Relaxed crystal structures

Ho2IrCu (P21/m), relaxed in r2SCAN:
{"group": "P2_1/m", "cell": {"a": 5.516, "b": 4.256, "c": 7.548, "beta": 110.38}, "sites": [["Ho", "2e", 0.2163, 0.25, 0.4364], ["Ho", "2e", 0.2268, 0.25, 0.9252], ["Ir", "2e", 0.6504, 0.25, 0.2851], ["Cu", "2e", 0.6554, 0.25, 0.7899]]}

Dy2PdCu (P21/m), relaxed in r2SCAN:
{"group": "P2_1/m", "cell": {"a": 5.468, "b": 4.514, "c": 7.44, "beta": 109.97}, "sites": [["Dy", "2e", 0.2224, 0.25, 0.4305], ["Dy", "2e", 0.2236, 0.25, 0.9315], ["Pd", "2e", 0.658, 0.25, 0.7873], ["Cu", "2e", 0.654, 0.25, 0.2907]]}

Sr2PdCu (P21/m), relaxed in r2SCAN:
{"group": "P2_1/m", "cell": {"a": 6.151, "b": 4.436, "c": 8.694, "beta": 110.7}, "sites": [["Sr", "2e", 0.2196, 0.25, 0.4324], ["Sr", "2e", 0.2239, 0.25, 0.9286], ["Pd", "2e", 0.6174, 0.25, 0.2791], ["Cu", "2e", 0.6203, 0.25, 0.7798]]}

Y2IrZn (P21/m), relaxed in r2SCAN:
{"group": "P2_1/m", "cell": {"a": 5.668, "b": 4.338, "c": 7.774, "beta": 111.33}, "sites": [["Y", "2e", 0.2112, 0.25, 0.4387], ["Y", "2e", 0.23, 0.25, 0.9202], ["Ir", "2e", 0.6401, 0.25, 0.2828], ["Zn", "2e", 0.6538, 0.25, 0.7858]]}

Nd2RhCu (P21/m), relaxed in r2SCAN:
{"group": "P2_1/m", "cell": {"a": 5.705, "b": 4.445, "c": 7.793, "beta": 110.35}, "sites": [["Nd", "2e", 0.2199, 0.25, 0.4346], ["Nd", "2e", 0.2271, 0.25, 0.9285], ["Rh", "2e", 0.656, 0.25, 0.2857], ["Cu", "2e", 0.6449, 0.25, 0.7868]]}
